Relaxed surfaces of Al3Fe7 (R-3m)

Miller indices refer to the conventional cell with roughly a = 4.1 Å, c = 25.1 Å. A slab's termination, or an adsorbate's site, needn't be the most stable one. Unless it was free, the lattice is the bulk crystal's, which may come from another functional.

A (11-20) slab with CO2H added as an adsorbate (15 Al, 1 C, 35 Fe, 1 H and 2 O atoms, net moment 73.3 μB), relaxed in RPBE with the first 30 atoms held:
54
Lattice="7.1077 0 0 2.3692 8.3814 0 0 0 22.3473" pbc="T T F"
Al 2.45 3.269 5.528
Al 7.027 5.112 5.528
Al 0 0 5.685
Fe 2.403 0.796 5.84
Fe 7.074 7.586 5.84
Fe 4.77 1.671 5.898
Fe 7.146 2.582 5.876
Fe 4.738 4.191 5.937
Fe 2.331 5.8 5.876
Fe 4.707 6.711 5.898
Fe 1.185 4.191 7.684
Fe 5.936 0.804 7.839
Fe 3.533 2.534 7.8
Fe 5.944 5.847 7.8
Fe 3.541 7.577 7.839
Al 3.554 0 7.931
Fe 1.19 1.671 7.875
Fe 8.287 6.71 7.875
Al 5.919 3.286 7.962
Al 3.558 5.095 7.962
Al 0 0 9.924
Fe 2.356 0.861 9.924
Fe 4.736 1.662 9.924
Fe 7.158 2.476 9.924
Al 2.38 3.359 9.924
Fe 4.738 4.191 9.924
Al 7.097 5.023 9.924
Fe 2.319 5.906 9.924
Fe 4.741 6.72 9.924
Fe 7.121 7.521 9.924
Al 5.915 3.294 11.866
Al 3.554 5.088 11.89
Fe 8.304 6.725 11.944
Al 3.557 0.034 11.992
Fe 5.934 0.831 11.965
Fe 1.217 1.69 11.962
Fe 3.541 2.549 12.034
Fe 3.559 7.573 12.041
Fe 8.288 4.189 12.091
Fe 5.943 5.868 12.071
Fe 4.865 1.802 13.933
Fe 7.261 2.759 13.92
Fe 4.907 4.372 13.885
Fe 2.478 6.065 13.954
Fe 4.851 6.876 14.041
Fe 7.252 7.691 14.029
Al 7.141 0.223 14.085
Fe 2.381 1.055 14.123
Al 2.577 3.539 14.235
Al 7.219 5.275 14.25
C 6.436 8.078 15.72
O 2.84 0.123 15.832
H 7.907 7.539 16.76
O 7.009 7.883 16.934

A (11-20) slab with CO2H added as an adsorbate (15 Al, 1 C, 35 Fe, 1 H and 2 O atoms, net moment 73.1 μB), relaxed in RPBE with the first 30 atoms held:
54
Lattice="7.1077 0 0 2.3692 8.3814 0 0 0 22.3473" pbc="T T F"
Al 2.45 3.269 5.528
Al 7.027 5.112 5.528
Al 0 0 5.685
Fe 2.403 0.796 5.84
Fe 7.074 7.586 5.84
Fe 4.77 1.671 5.898
Fe 7.146 2.582 5.876
Fe 4.738 4.191 5.937
Fe 2.331 5.8 5.876
Fe 4.707 6.711 5.898
Fe 1.185 4.191 7.684
Fe 5.936 0.804 7.839
Fe 3.533 2.534 7.8
Fe 5.944 5.847 7.8
Fe 3.541 7.577 7.839
Al 3.554 0 7.931
Fe 1.19 1.671 7.875
Fe 8.287 6.71 7.875
Al 5.919 3.286 7.962
Al 3.558 5.095 7.962
Al 0 0 9.924
Fe 2.356 0.861 9.924
Fe 4.736 1.662 9.924
Fe 7.158 2.476 9.924
Al 2.38 3.359 9.924
Fe 4.738 4.191 9.924
Al 7.097 5.023 9.924
Fe 2.319 5.906 9.924
Fe 4.741 6.72 9.924
Fe 7.121 7.521 9.924
Al 3.552 0.007 11.908
Fe 1.196 1.674 11.94
Al 3.585 5.074 11.887
Fe 5.932 0.818 11.996
Fe 3.518 2.519 12.035
Al 5.893 3.309 11.962
Fe 8.311 6.717 11.964
Fe 3.547 7.575 11.955
Fe 8.257 4.208 12.146
Fe 5.987 5.848 12.067
Fe 4.751 1.712 13.94
Fe 4.722 6.797 13.882
Fe 2.394 0.831 13.998
Fe 7.165 2.417 13.989
Fe 2.413 5.793 13.951
Fe 7.081 7.636 13.983
Fe 4.602 4.313 14.084
Al 2.396 8.315 14.099
Al 2.347 3.278 14.275
Al 7.113 5.186 14.304
C 6.376 3.043 15.604
O 6.083 4.357 15.69
H 6.36 1.503 16.683
O 6.139 2.447 16.794

A (11-20) slab with CO2H added as an adsorbate (15 Al, 1 C, 35 Fe, 1 H and 2 O atoms, net moment 74 μB), relaxed in RPBE with the first 30 atoms held:
54
Lattice="7.1077 0 0 2.3692 8.3814 0 0 0 22.3473" pbc="T T F"
Al 2.45 3.269 5.528
Al 7.027 5.112 5.528
Al 0 0 5.685
Fe 2.403 0.796 5.84
Fe 7.074 7.586 5.84
Fe 4.77 1.671 5.898
Fe 7.146 2.582 5.876
Fe 4.738 4.191 5.937
Fe 2.331 5.8 5.876
Fe 4.707 6.711 5.898
Fe 1.185 4.191 7.684
Fe 5.936 0.804 7.839
Fe 3.533 2.534 7.8
Fe 5.944 5.847 7.8
Fe 3.541 7.577 7.839
Al 3.554 0 7.931
Fe 1.19 1.671 7.875
Fe 8.287 6.71 7.875
Al 5.919 3.286 7.962
Al 3.558 5.095 7.962
Al 0 0 9.924
Fe 2.356 0.861 9.924
Fe 4.736 1.662 9.924
Fe 7.158 2.476 9.924
Al 2.38 3.359 9.924
Fe 4.738 4.191 9.924
Al 7.097 5.023 9.924
Fe 2.319 5.906 9.924
Fe 4.741 6.72 9.924
Fe 7.121 7.521 9.924
Al 3.55 0.008 11.916
Al 3.565 5.081 11.889
Fe 5.936 0.81 12.035
Fe 1.196 1.685 11.989
Fe 3.563 2.521 12.005
Al 5.944 3.303 11.98
Fe 5.934 5.862 11.976
Fe 8.277 6.705 11.966
Fe 3.542 7.568 11.976
Fe 1.204 4.204 12.131
Fe 2.298 5.734 13.949
Fe 4.688 6.675 13.895
Fe 2.366 0.774 14.003
Fe 4.733 1.659 13.984
Fe 4.73 4.239 13.997
Fe 7.044 7.583 14.001
Fe 7.219 2.435 14.093
Al 2.38 8.242 14.113
Al 2.492 3.243 14.211
Al 6.991 5.117 14.16
O 5.953 2.403 15.749
C 5.246 3.498 15.67
H 4.36 4.775 16.726
O 4.903 3.977 16.89

A (11-20) slab with CO2H added as an adsorbate (15 Al, 1 C, 35 Fe, 1 H and 2 O atoms, net moment 73.6 μB), relaxed in RPBE with the first 30 atoms held:
54
Lattice="7.1077 0 0 2.3692 8.3814 0 0 0 22.3473" pbc="T T F"
Al 2.45 3.269 5.528
Al 7.027 5.112 5.528
Al 0 0 5.685
Fe 2.403 0.796 5.84
Fe 7.074 7.586 5.84
Fe 4.77 1.671 5.898
Fe 7.146 2.582 5.876
Fe 4.738 4.191 5.937
Fe 2.331 5.8 5.876
Fe 4.707 6.711 5.898
Fe 1.185 4.191 7.684
Fe 5.936 0.804 7.839
Fe 3.533 2.534 7.8
Fe 5.944 5.847 7.8
Fe 3.541 7.577 7.839
Al 3.554 0 7.931
Fe 1.19 1.671 7.875
Fe 8.287 6.71 7.875
Al 5.919 3.286 7.962
Al 3.558 5.095 7.962
Al 0 0 9.924
Fe 2.356 0.861 9.924
Fe 4.736 1.662 9.924
Fe 7.158 2.476 9.924
Al 2.38 3.359 9.924
Fe 4.738 4.191 9.924
Al 7.097 5.023 9.924
Fe 2.319 5.906 9.924
Fe 4.741 6.72 9.924
Fe 7.121 7.521 9.924
Al 5.912 3.316 11.885
Al 3.565 5.065 11.885
Al 3.554 0 12.044
Fe 5.926 0.83 11.964
Fe 1.21 1.662 12.004
Fe 3.54 2.52 11.987
Fe 5.937 5.862 11.987
Fe 8.267 6.72 12.004
Fe 3.551 7.552 11.964
Fe 1.184 4.191 12.074
Fe 4.764 1.702 13.868
Fe 7.097 2.571 13.948
Fe 4.739 4.191 13.946
Fe 2.381 5.812 13.948
Fe 4.713 6.68 13.868
Al 0 0.001 14.014
Al 2.413 3.277 14.149
Al 7.065 5.106 14.149
Fe 2.373 0.798 14.282
Fe 7.104 7.584 14.282
O 2.587 0.599 16.251
O 6.89 7.782 16.251
C 3.554 0 16.82
H 3.553 0 17.925

A (11-20) slab with CO2H added as an adsorbate (15 Al, 1 C, 35 Fe, 1 H and 2 O atoms, net moment 74.1 μB), relaxed in RPBE with the first 30 atoms held:
54
Lattice="7.1077 0 0 2.3692 8.3814 0 0 0 22.3473" pbc="T T F"
Al 2.45 3.269 5.528
Al 7.027 5.112 5.528
Al 0 0 5.685
Fe 2.403 0.796 5.84
Fe 7.074 7.586 5.84
Fe 4.77 1.671 5.898
Fe 7.146 2.582 5.876
Fe 4.738 4.191 5.937
Fe 2.331 5.8 5.876
Fe 4.707 6.711 5.898
Fe 1.185 4.191 7.684
Fe 5.936 0.804 7.839
Fe 3.533 2.534 7.8
Fe 5.944 5.847 7.8
Fe 3.541 7.577 7.839
Al 3.554 0 7.931
Fe 1.19 1.671 7.875
Fe 8.287 6.71 7.875
Al 5.919 3.286 7.962
Al 3.558 5.095 7.962
Al 0 0 9.924
Fe 2.356 0.861 9.924
Fe 4.736 1.662 9.924
Fe 7.158 2.476 9.924
Al 2.38 3.359 9.924
Fe 4.738 4.191 9.924
Al 7.097 5.023 9.924
Fe 2.319 5.906 9.924
Fe 4.741 6.72 9.924
Fe 7.121 7.521 9.924
Al 3.593 0.002 11.911
Fe 1.2 1.707 11.92
Al 5.918 3.283 11.866
Al 3.543 5.129 11.896
Fe 5.961 0.811 12.037
Fe 3.531 2.551 12.03
Fe 3.541 7.633 12.004
Fe 5.975 5.832 12.065
Fe 8.324 6.726 12.076
Fe 1.185 4.185 12.16
Fe 4.803 6.864 13.825
Fe 2.475 0.967 13.934
Fe 4.848 1.843 13.919
Fe 7.229 2.67 13.929
Fe 4.842 4.341 13.887
Fe 2.653 5.85 14.146
Al 0.101 0.144 14.171
Fe 6.998 7.815 14.167
Al 2.533 3.403 14.302
Al 7.172 5.203 14.268
O 2.519 7.259 15.636
O 7.426 6.433 15.696
C 8.792 6.22 15.89
H 1.914 5.675 16.814

A (11-20) slab (15 Al and 35 Fe atoms, net moment 74.4 μB), relaxed in RPBE with the first 30 atoms held:
50
Lattice="7.1077 0 0 2.3692 8.3814 0 0 0 22.3473" pbc="T T F"
Al 2.45 3.269 5.528
Al 7.027 5.112 5.528
Al 0 0 5.685
Fe 2.403 0.796 5.84
Fe 7.074 7.586 5.84
Fe 4.77 1.671 5.898
Fe 7.146 2.582 5.876
Fe 4.738 4.191 5.937
Fe 2.331 5.8 5.876
Fe 4.707 6.711 5.898
Fe 1.185 4.191 7.684
Fe 5.936 0.804 7.839
Fe 3.533 2.534 7.8
Fe 5.944 5.847 7.8
Fe 3.541 7.577 7.839
Al 3.554 0 7.931
Fe 1.19 1.671 7.875
Fe 8.287 6.71 7.875
Al 5.919 3.286 7.962
Al 3.558 5.095 7.962
Al 0 0 9.924
Fe 2.356 0.861 9.924
Fe 4.736 1.662 9.924
Fe 7.158 2.476 9.924
Al 2.38 3.359 9.924
Fe 4.738 4.191 9.924
Al 7.097 5.023 9.924
Fe 2.319 5.906 9.924
Fe 4.741 6.72 9.924
Fe 7.121 7.521 9.924
Al 3.554 0 11.916
Al 5.916 3.282 11.892
Al 3.561 5.099 11.892
Fe 5.933 0.805 12.011
Fe 1.188 1.668 11.977
Fe 3.533 2.537 12.044
Fe 5.944 5.845 12.044
Fe 8.289 6.714 11.977
Fe 3.544 7.576 12.011
Fe 1.184 4.191 12.166
Fe 4.739 4.191 13.919
Fe 2.406 0.789 14.015
Fe 4.769 1.676 13.951
Fe 7.146 2.586 13.976
Fe 2.332 5.797 13.977
Fe 4.709 6.706 13.951
Fe 7.071 7.594 14.015
Al 0 0.001 14.161
Al 2.453 3.267 14.316
Al 7.025 5.116 14.316

A (11-20) slab with CO2H added as an adsorbate (15 Al, 1 C, 35 Fe, 1 H and 2 O atoms, net moment 74.5 μB), relaxed in RPBE with the first 30 atoms held:
54
Lattice="7.1077 0 0 2.3692 8.3814 0 0 0 22.3473" pbc="T T F"
Al 2.45 3.269 5.528
Al 7.027 5.112 5.528
Al 0 0 5.685
Fe 2.403 0.796 5.84
Fe 7.074 7.586 5.84
Fe 4.77 1.671 5.898
Fe 7.146 2.582 5.876
Fe 4.738 4.191 5.937
Fe 2.331 5.8 5.876
Fe 4.707 6.711 5.898
Fe 1.185 4.191 7.684
Fe 5.936 0.804 7.839
Fe 3.533 2.534 7.8
Fe 5.944 5.847 7.8
Fe 3.541 7.577 7.839
Al 3.554 0 7.931
Fe 1.19 1.671 7.875
Fe 8.287 6.71 7.875
Al 5.919 3.286 7.962
Al 3.558 5.095 7.962
Al 0 0 9.924
Fe 2.356 0.861 9.924
Fe 4.736 1.662 9.924
Fe 7.158 2.476 9.924
Al 2.38 3.359 9.924
Fe 4.738 4.191 9.924
Al 7.097 5.023 9.924
Fe 2.319 5.906 9.924
Fe 4.741 6.72 9.924
Fe 7.121 7.521 9.924
Al 3.56 0.013 11.901
Fe 1.198 1.717 11.907
Al 5.942 3.336 11.86
Al 3.541 5.13 11.915
Fe 5.946 0.858 12.022
Fe 8.346 6.729 11.96
Fe 3.565 2.55 12.068
Fe 1.208 4.204 12.089
Fe 5.934 5.9 12.094
Fe 3.569 7.605 12.139
Fe 2.567 1.161 13.897
Fe 7.364 2.91 13.911
Fe 5.009 4.504 13.86
Fe 7.338 7.896 13.895
Fe 4.963 2.001 14.008
Al 0.175 0.43 14.168
Al 2.671 3.635 14.23
Al 7.335 5.411 14.173
Fe 2.618 6.229 14.166
Fe 5.022 7.043 14.223
O 2.749 6.299 16.226
O 4.913 6.983 16.229
C 3.828 6.64 16.801
H 3.828 6.64 17.907

A (11-20) slab with CO2H added as an adsorbate (15 Al, 1 C, 35 Fe, 1 H and 2 O atoms, net moment 73.5 μB), relaxed in RPBE with the first 30 atoms held:
54
Lattice="7.1077 0 0 2.3692 8.3814 0 0 0 22.3473" pbc="T T F"
Al 2.45 3.269 5.528
Al 7.027 5.112 5.528
Al 0 0 5.685
Fe 2.403 0.796 5.84
Fe 7.074 7.586 5.84
Fe 4.77 1.671 5.898
Fe 7.146 2.582 5.876
Fe 4.738 4.191 5.937
Fe 2.331 5.8 5.876
Fe 4.707 6.711 5.898
Fe 1.185 4.191 7.684
Fe 5.936 0.804 7.839
Fe 3.533 2.534 7.8
Fe 5.944 5.847 7.8
Fe 3.541 7.577 7.839
Al 3.554 0 7.931
Fe 1.19 1.671 7.875
Fe 8.287 6.71 7.875
Al 5.919 3.286 7.962
Al 3.558 5.095 7.962
Al 0 0 9.924
Fe 2.356 0.861 9.924
Fe 4.736 1.662 9.924
Fe 7.158 2.476 9.924
Al 2.38 3.359 9.924
Fe 4.738 4.191 9.924
Al 7.097 5.023 9.924
Fe 2.319 5.906 9.924
Fe 4.741 6.72 9.924
Fe 7.121 7.521 9.924
Al 3.543 0.006 11.913
Al 5.912 3.3 11.884
Al 3.573 5.074 11.87
Fe 5.956 0.808 12.027
Fe 3.506 2.531 12.037
Fe 5.938 5.868 11.969
Fe 8.263 6.702 11.96
Fe 3.521 7.555 12.028
Fe 1.191 1.65 12.056
Fe 1.198 4.174 12.195
Fe 4.77 1.685 13.901
Fe 4.726 4.141 13.935
Fe 2.321 5.75 13.907
Fe 4.709 6.568 13.857
Fe 7.062 7.63 14.009
Fe 6.983 2.69 14.054
Fe 2.584 0.605 14.163
Al 6.977 5.209 14.211
Al 2.361 8.321 14.165
Al 2.45 3.211 14.284
O 1.179 0.282 15.638
O 1.261 2.635 15.655
C 1.893 1.411 15.88
H 2.483 1.383 16.804

A (11-20) slab with CO2H added as an adsorbate (15 Al, 1 C, 35 Fe, 1 H and 2 O atoms, net moment 75.1 μB), relaxed in RPBE with the first 30 atoms held:
54
Lattice="7.1077 0 0 2.3692 8.3814 0 0 0 22.3473" pbc="T T F"
Al 2.45 3.269 5.528
Al 7.027 5.112 5.528
Al 0 0 5.685
Fe 2.403 0.796 5.84
Fe 7.074 7.586 5.84
Fe 4.77 1.671 5.898
Fe 7.146 2.582 5.876
Fe 4.738 4.191 5.937
Fe 2.331 5.8 5.876
Fe 4.707 6.711 5.898
Fe 1.185 4.191 7.684
Fe 5.936 0.804 7.839
Fe 3.533 2.534 7.8
Fe 5.944 5.847 7.8
Fe 3.541 7.577 7.839
Al 3.554 0 7.931
Fe 1.19 1.671 7.875
Fe 8.287 6.71 7.875
Al 5.919 3.286 7.962
Al 3.558 5.095 7.962
Al 0 0 9.924
Fe 2.356 0.861 9.924
Fe 4.736 1.662 9.924
Fe 7.158 2.476 9.924
Al 2.38 3.359 9.924
Fe 4.738 4.191 9.924
Al 7.097 5.023 9.924
Fe 2.319 5.906 9.924
Fe 4.741 6.72 9.924
Fe 7.121 7.521 9.924
Al 3.568 0.027 11.88
Fe 1.184 1.695 11.908
Al 5.918 3.288 11.889
Al 3.573 5.113 11.872
Fe 8.319 6.707 11.928
Fe 5.93 0.825 12.122
Fe 1.218 4.183 12.114
Fe 5.969 5.875 12.067
Fe 3.561 7.601 12.052
Fe 3.527 2.586 12.221
Fe 2.615 1.168 13.879
Fe 7.373 2.855 13.902
Fe 4.952 4.489 13.876
Fe 2.6 6.163 13.947
Fe 7.339 7.896 13.914
Fe 4.944 7.006 13.994
Al 0.271 0.316 14.216
Fe 5.009 2.014 14.337
Al 7.307 5.407 14.252
Al 2.626 3.679 14.625
O 4.789 2.154 16.354
O 2.882 3.396 16.51
C 3.873 2.747 16.996
H 3.928 2.706 18.1

A (11-20) slab (15 Al and 35 Fe atoms, net moment 75 μB), relaxed in RPBE with the first 30 atoms held:
50
Lattice="7.1077 0 0 2.3692 8.3814 0 0 0 22.3473" pbc="T T F"
Al 2.45 3.269 5.528
Al 7.027 5.112 5.528
Al 0 0 5.685
Fe 2.403 0.796 5.84
Fe 7.074 7.586 5.84
Fe 4.77 1.671 5.898
Fe 7.146 2.582 5.876
Fe 4.738 4.191 5.937
Fe 2.331 5.8 5.876
Fe 4.707 6.711 5.898
Fe 1.185 4.191 7.684
Fe 5.936 0.804 7.839
Fe 3.533 2.534 7.8
Fe 5.944 5.847 7.8
Fe 3.541 7.577 7.839
Al 3.554 0 7.931
Fe 1.19 1.671 7.875
Fe 8.287 6.71 7.875
Al 5.919 3.286 7.962
Al 3.558 5.095 7.962
Al 0 0 9.924
Fe 2.356 0.861 9.924
Fe 4.736 1.662 9.924
Fe 7.158 2.476 9.924
Al 2.38 3.359 9.924
Fe 4.738 4.191 9.924
Al 7.097 5.023 9.924
Fe 2.319 5.906 9.924
Fe 4.741 6.72 9.924
Fe 7.121 7.521 9.924
Al 3.584 0.036 11.902
Fe 1.2 1.718 11.917
Al 5.927 3.31 11.885
Al 3.574 5.116 11.895
Fe 8.327 6.714 11.931
Fe 5.972 0.831 12.077
Fe 3.543 2.562 12.102
Fe 1.207 4.2 12.109
Fe 5.965 5.886 12.098
Fe 3.565 7.615 12.085
Fe 2.591 1.178 13.916
Fe 7.358 2.874 13.935
Fe 5.008 4.501 13.912
Fe 7.349 7.873 13.931
Fe 2.603 6.21 13.969
Fe 4.967 7.037 14.04
Fe 4.971 1.982 14.068
Al 0.235 0.359 14.264
Al 2.668 3.675 14.322
Al 7.332 5.403 14.289
